Relaxed surfaces of RbY4TaO9 (P21/m)

Miller indices refer to the conventional cell with roughly a = 6.4 Å, b = 7.4 Å, c = 18.9 Å, beta = 103.0°. A slab's termination, or an adsorbate's site, needn't be the most stable one. Unless it was free, the lattice is the bulk crystal's, which may come from another functional.

A (120) slab (144 O, 16 Rb, 16 Ta and 64 Y atoms), relaxed in r2SCAN+rVV10 with the first 110 atoms held:
240
Lattice="14.5975 0 0 3.5483 18.6025 0 0 0 30.1089" pbc="T T F"
O 11.232 14.175 12.14
O 7.447 0.206 12.219
O 14.17 14.161 12.265
O 7.234 18.459 12.533
O 0.397 0.158 12.643
Y 3.926 2.089 12.642
O 5.497 10.39 12.649
O 16.406 10.361 12.62
O 14.479 18.473 12.566
O 9.149 10.353 12.692
O 12.813 10.571 12.659
Ta 7.35 2.108 12.764
Ta 14.659 2.106 12.782
Y 10.812 2.046 12.879
O 14.367 4.067 12.883
O 5.881 14.931 12.932
O 11.012 4.232 13.007
O 3.784 4.263 12.968
O 8.797 14.988 13.091
O 7.308 4.021 13.293
Y 5.52 17.336 13.413
O 12.914 1.543 13.454
Rb 3.699 8.211 13.46
Rb 7.326 8.242 13.477
Rb 14.625 8.242 13.477
Rb 10.953 8.274 13.493
O 16.335 14.942 13.499
Y 9.1 17.544 13.477
Y 16.399 17.544 13.477
Y 12.68 17.751 13.54
O 7.343 12.464 13.661
O 5.854 1.497 13.862
O 3.64 12.252 13.947
O 8.77 1.554 14.021
O 10.868 12.222 13.985
O 14.882 12.418 14.071
Y 3.84 14.439 14.074
Ta 7.302 14.377 14.189
Ta 14.59 14.379 14.171
O 1.838 5.914 14.294
O 5.502 6.131 14.261
O 9.155 6.094 14.304
O 12.843 6.123 14.333
Y 10.725 14.396 14.312
O 14.255 16.326 14.31
O 3.721 16.614 14.387
O 10.966 16.628 14.42
O 0.482 2.324 14.688
O 7.205 16.279 14.735
O 3.419 2.309 14.813
Y 16.503 11.055 14.83
Y 9.163 11.247 14.876
Y 5.502 11.376 14.911
Y 12.789 11.378 14.89
O 12.832 13.87 14.867
O 10.969 2.261 15.242
Y 3.701 4.755 15.198
Y 11.012 4.753 15.219
Y 14.638 4.884 15.233
Y 7.297 5.077 15.279
O 5.784 13.822 15.296
O 8.722 13.808 15.421
O 5.547 18.455 15.374
O 9.031 18.12 15.722
O 16.384 18.106 15.689
Y 13.076 1.736 15.797
O 3.701 10 15.848
O 10.958 10.009 15.776
O 14.646 10.038 15.805
O 7.365 10.218 15.815
O 13.095 18.408 15.799
Ta 1.901 1.755 15.92
Ta 9.211 1.753 15.938
Y 5.364 1.693 16.035
O 8.919 3.714 16.038
O 12.933 3.91 16.124
O 15.03 14.578 16.087
O 5.563 3.879 16.162
O 3.349 14.635 16.247
O 1.86 3.668 16.448
O 7.465 1.19 16.609
Rb 1.878 7.889 16.632
Rb 5.504 7.921 16.649
Rb 9.176 7.889 16.632
Rb 12.848 7.858 16.615
Y 14.669 16.983 16.568
Y 3.652 17.191 16.632
Y 10.951 17.191 16.632
O 10.887 14.589 16.655
Y 7.232 17.398 16.696
O 16.492 12.111 16.816
O 0.406 1.144 17.017
O 5.419 11.869 17.14
O 12.789 11.899 17.102
O 3.322 1.201 17.177
O 9.434 12.065 17.226
Y 12.989 14.086 17.229
Ta 9.142 14.026 17.327
Ta 16.451 14.024 17.345
O 10.988 5.561 17.45
O 14.652 5.778 17.417
O 3.706 5.741 17.46
O 7.395 5.77 17.489
Y 5.277 14.043 17.467
O 8.806 15.973 17.465
O 12.87 16.261 17.543
O 5.517 16.275 17.576
O 9.631 1.971 17.844
O 16.354 15.926 17.89
O 12.568 1.956 17.969
O 11.316 3.073 8.331
O 1.836 6.519 8.408
O 9.252 6.525 8.356
O 14.428 3.039 8.517
O 4.303 3.29 8.575
O 12.901 6.487 8.558
O 5.614 6.152 8.762
O 7.198 3.004 8.958
Y 7.602 5.391 9.044
Y 3.578 5.474 9.012
Y 11.075 5.46 9.023
Y 14.666 5.402 9.089
O 5.773 0.397 9.236
O 12.868 0.427 9.17
Ta 12.791 2.441 9.364
O 1.837 0.122 9.451
O 9.231 0.145 9.515
Ta 5.523 2.258 9.511
Y 9.448 2.351 9.503
Y 1.741 2.299 9.734
O 11.211 15.354 9.704
Rb 12.901 8.583 9.936
O 14.303 15.37 9.923
O 9.374 4.445 10.046
Rb 5.573 8.327 10.041
O 1.931 4.384 10.075
Rb 9.308 8.465 10.05
Rb 1.84 8.438 10.168
O 7.156 15.11 10.231
O 12.773 4.187 10.292
Y 11.07 17.657 10.268
Y 7.323 18.026 10.32
Y 14.667 18.087 10.385
Y 3.53 18.223 10.423
O 3.823 1.612 10.479
O 12.785 12.744 10.593
O 11.323 1.806 10.695
O 16.3 12.552 10.849
Ta 12.7 14.756 10.767
O 14.274 1.88 10.854
O 9.103 12.547 10.877
O 5.661 12.744 10.882
Y 9.331 14.755 10.899
Ta 5.538 14.702 11.079
O 5.009 16.554 11.076
O 7.374 6.267 11.229
O 3.784 6.376 11.172
O 14.689 6.43 11.241
O 10.977 6.536 11.196
Y 16.095 14.751 11.18
O 9.154 16.953 11.202
O 16.492 16.94 11.289
O 5.912 2.823 11.404
O 12.59 16.544 11.631
O 8.851 2.512 11.663
O 3.669 14.2 11.657
Y 7.404 11.501 11.788
Y 3.583 11.845 11.823
Y 14.545 11.846 11.902
Y 11.012 11.921 11.869
Y 1.847 5.065 12.117
Y 9.215 5.159 12.096
Y 12.757 5.428 12.108
O 1.844 2.542 12.154
Y 5.535 5.277 12.179
Y 3.669 10.854 17.93
Y 11.044 10.704 18
Y 14.585 10.973 18.013
Y 7.357 11.067 17.992
O 7.359 13.59 17.955
Y 12.789 4.21 18.24
Y 9.256 4.286 18.206
Y 5.62 4.287 18.286
Y 1.799 4.63 18.321
O 14.95 13.619 18.446
O 5.535 1.932 18.452
O 14.759 18.19 18.477
O 3.291 13.309 18.705
O 10.857 17.794 18.82
Y 7.706 1.38 18.928
O 12.824 9.596 18.913
O 9.112 9.701 18.868
O 5.419 9.756 18.937
O 16.427 9.864 18.88
O 3.598 17.781 18.906
Ta 3.665 1.43 19.03
O 7.742 18.18 19.033
Y 14.47 1.376 19.21
O 3.543 3.388 19.227
O 14.698 3.584 19.232
Ta 11.101 1.376 19.342
O 7.5 3.58 19.26
O 9.527 14.251 19.255
O 12.478 14.325 19.414
O 11.016 3.387 19.516
O 5.381 14.52 19.629
Y 9.221 16.511 19.685
Y 12.682 16.648 19.724
O 11.027 11.945 19.817
Y 5.429 16.708 19.789
Y 16.28 17.077 19.84
O 2.047 1.021 19.877
Rb 7.363 7.693 19.941
O 7.273 11.748 20.034
Rb 14.493 7.667 20.059
Rb 3.631 7.804 20.068
O 14.427 11.686 20.063
O 9.497 0.761 20.186
Rb 10.9 7.549 20.173
O 12.59 0.778 20.405
Y 7.462 13.832 20.374
Y 14.352 13.781 20.606
Ta 3.68 13.874 20.598
O 14.57 15.987 20.594
Ta 11.01 13.691 20.745
O 7.366 16.01 20.658
O 3.43 15.734 20.873
O 10.932 15.704 20.939
Y 9.135 10.73 21.02
Y 5.626 10.658 21.097
Y 12.726 10.672 21.086
Y 16.199 10.74 21.065
O 16.603 13.128 21.15
O 3.589 9.979 21.347
O 4.9 12.841 21.534
O 10.899 9.645 21.551
O 9.373 13.093 21.592
O 7.367 9.613 21.701
O 14.549 9.607 21.753
O 12.484 13.059 21.778

A (21-3) slab (144 O, 16 Rb, 16 Ta and 64 Y atoms), relaxed in r2SCAN+rVV10 with the first 99 atoms held:
240
Lattice="15.996 0 0 5.8881 19.1303 0 0 0 28.6946" pbc="T T F"
O 1.8 2.463 12.071
O 11.525 2.463 12.068
Ta 20.179 14.797 12.083
O 10.48 12.545 12.23
Y 11.323 5.102 12.285
O 9.267 6.257 12.344
O 14.712 10.652 12.29
Y 12.604 11.741 12.286
O 20.298 16.766 12.272
O 18.257 15.141 12.389
O 8.509 15.218 12.387
Rb 7.108 8.3 12.615
Y 18.092 17.601 12.646
O 6.165 1.353 12.691
Y 3.855 1.821 12.69
O 16.278 18.937 12.798
O 5.048 10.275 12.883
Y 1.655 4.785 12.964
O 15.529 6.04 13.033
Y 18.929 11.22 12.967
O 12.897 14.111 12.998
Y 10.571 14.604 12.998
O 3.79 3.983 13.109
O 17.088 12.508 13.064
Ta 10.073 1.728 13.168
O 6.232 18.521 13.219
Rb 13.428 8.075 13.33
Y 8.374 17.64 13.33
O 10.516 16.76 13.44
Ta 16.783 14.423 13.492
O 9.768 3.642 13.595
O 11.327 10.11 13.626
O 7.07 12.167 13.55
Y 16.285 1.546 13.661
O 13.959 2.04 13.661
Y 7.927 4.931 13.692
Y 9.205 11.366 13.695
O 5.812 5.876 13.776
O 16.466 16.343 13.861
Rb 3.752 7.85 14.044
Y 7.005 14.329 13.969
O 4.695 14.798 13.968
Y 14.652 17.679 14.014
O 2.351 0.932 14.272
O 8.599 1.009 14.27
O 17.589 9.894 14.315
O 16.376 3.605 14.429
Y 14.252 4.41 14.373
O 12.144 5.498 14.369
Y 15.533 11.048 14.375
O 12.446 18.515 14.387
Ta 6.677 1.353 14.576
O 13.271 12.087 14.646
O 9.06 13.688 14.589
O 15.331 13.687 14.591
Rb 10.05 7.703 14.73
Y 20.993 17.268 14.73
O 18.875 18.117 14.67
O 6.83 3.318 14.814
O 7.114 16.419 14.789
O 4.77 1.718 14.869
O 11.041 1.718 14.871
Ta 13.424 14.052 14.884
O 3.725 11.8 15.03
Y 4.568 4.357 15.085
O 2.512 5.512 15.144
O 7.957 9.907 15.091
Y 5.849 10.996 15.086
O 13.543 16.021 15.073
O 11.502 14.396 15.189
O 17.75 14.473 15.187
Rb 16.349 7.555 15.415
Y 11.337 16.856 15.446
O 15.406 0.608 15.491
Y 13.096 1.076 15.491
O 9.523 18.192 15.599
O 14.289 9.53 15.683
Y 10.896 4.04 15.764
O 8.774 5.295 15.833
Y 12.174 10.475 15.767
O 6.142 13.366 15.799
Y 19.812 13.859 15.798
O 13.031 3.238 15.909
O 10.333 11.763 15.864
Ta 3.318 0.983 15.968
O 15.473 17.776 16.02
Rb 6.673 7.33 16.13
Y 17.615 16.895 16.13
O 19.757 16.015 16.24
Ta 10.028 13.678 16.292
O 3.013 2.897 16.396
O 4.572 9.365 16.426
O 16.311 11.422 16.351
Y 9.53 0.801 16.462
O 7.204 1.295 16.461
Y 17.168 4.186 16.492
Y 18.446 10.621 16.495
O 15.053 5.131 16.576
O 9.711 15.598 16.661
O 4.459 13.469 7.986
O 18.256 16.481 8.281
O 8.221 11.465 8.418
Y 20.289 15.681 8.385
Y 6.539 12.837 8.511
Rb 7.112 9.129 8.675
O 10.751 17.267 8.678
O 12.855 14.889 8.893
O 14.675 11.357 8.988
Y 12.89 12.543 8.991
O 6.455 15.154 9.028
O 10.604 13.635 9.059
O 10.573 0.515 9.232
O 20.518 17.805 9.203
Y 18.353 18.475 9.2
Ta 11.115 15.501 9.291
O 8.251 3.325 9.362
Rb 13.569 9.057 9.41
O 1.722 0.977 9.483
O 5.385 11.339 9.649
O 17.279 13.243 9.593
Y 19.311 12.527 9.716
O 9.109 15.76 9.707
O 15.126 16.332 9.716
Y 8.985 18.124 9.753
O 13.072 2.391 9.852
Y 10.252 2.587 9.852
Y 17.083 15.413 9.85
O 11.711 11.032 10.145
Y 9.561 11.952 10.085
O 16.364 4.102 10.168
O 19.632 14.824 10.223
Rb 4.043 8.558 10.309
O 10.475 4.69 10.362
Y 8.274 5.27 10.412
O 6.407 6.542 10.432
O 7.693 13.241 10.447
O 12.948 19.122 10.4
Ta 0.921 2.341 10.451
Y 15.097 18.361 10.483
Ta 7.552 15.211 10.604
Y 6.843 2.179 10.66
Y 15.835 12.075 10.72
O 17.326 17.416 10.706
O 13.727 12.984 10.834
O 4.749 2.934 10.859
O 18.23 10.761 10.922
O 7.313 17.229 10.926
Y 13.831 15.207 11.03
Y 14.63 5.48 11.111
O 11.528 15.8 11.1
Y 21.337 18.263 11.111
O 12.878 6.612 11.224
Rb 10.531 8.623 11.193
O 15.451 1.549 11.295
O 13.279 0.137 11.517
O 9.019 1.76 11.555
Ta 13.345 2.05 11.619
Y 5.01 5.076 11.619
O 8.364 10.577 11.644
Y 6.319 11.619 11.609
O 9.635 18.825 11.697
O 7.131 4.155 11.828
Rb 16.825 8.515 11.76
O 15.773 14.479 11.844
O 2.856 6.264 11.861
O 4.12 12.833 11.925
O 6.088 14.693 11.868
Y 11.876 18.125 12.013
O 13.642 4.029 12.143
O 13.854 17.172 12.114
Rb 12.944 7.084 16.784
O 14.025 14.144 16.815
Y 7.974 16.971 16.836
O 10.572 9.12 16.894
Y 16.193 13.561 16.911
Y 7.466 3.664 17.012
Y 8.893 10.326 17.031
O 11.569 0.01 17.126
O 1.895 0.219 17.114
O 5.778 17.693 17.085
O 9.648 2.826 17.247
O 5.473 4.814 17.173
Ta 15.985 0.568 17.421
O 8.459 12.862 17.431
Y 14.156 16.409 17.431
O 12.176 17.385 17.387
O 16.034 2.513 17.478
Rb 3.209 6.879 17.524
O 18.377 12.768 17.49
Ta 6.696 13.428 17.536
O 4.355 0.933 17.665
O 17.22 9.227 17.729
Y 15.15 10.43 17.731
O 6.067 11.617 17.682
O 14.069 0.554 17.78
O 13.046 11.094 17.779
Y 13.851 3.773 17.929
O 11.733 4.79 17.945
O 11.057 13.62 17.899
O 6.746 15.248 17.917
O 16.455 15.769 17.865
Y 20.682 16.307 18.165
Rb 9.665 6.849 18.276
O 7.304 9.075 18.281
O 4.686 13.91 18.301
Y 6.355 0.258 18.429
Y 5.368 9.849 18.399
O 14.61 18.825 18.408
O 6.434 2.465 18.634
O 2.042 4.537 18.555
O 15.328 12.501 18.627
Y 13.166 13.188 18.556
Ta 12.433 0.249 18.74
Y 4.283 3.344 18.748
Y 10.902 16.266 18.811
O 8.736 17.03 18.822
O 18.926 17.377 18.922
O 12.323 2.092 19.048
O 12.989 15.364 19.049
Y 10.435 3.417 19.138
Ta 19.228 13.025 19.112
Y 3.063 0.007 19.291
O 0.481 0.585 19.28
O 8.477 4.416 19.393
Rb 16.179 6.479 19.419
Y 16.877 2.871 19.553
O 3.863 11.354 19.601
O 15.098 4.085 19.68
O 10.902 18.247 19.708
Rb 6.501 6.306 19.772
Y 17.078 16.405 19.83
O 2.911 2.107 19.918
O 18.39 14.368 20.084
O 17.107 18.764 20.061
Ta 14.978 19.084 20.222
O 9.608 1.822 20.454
Y 7.238 2.917 20.475
O 5.459 4.076 20.489
O 7.352 0.535 20.606
O 15.267 17.276 20.761
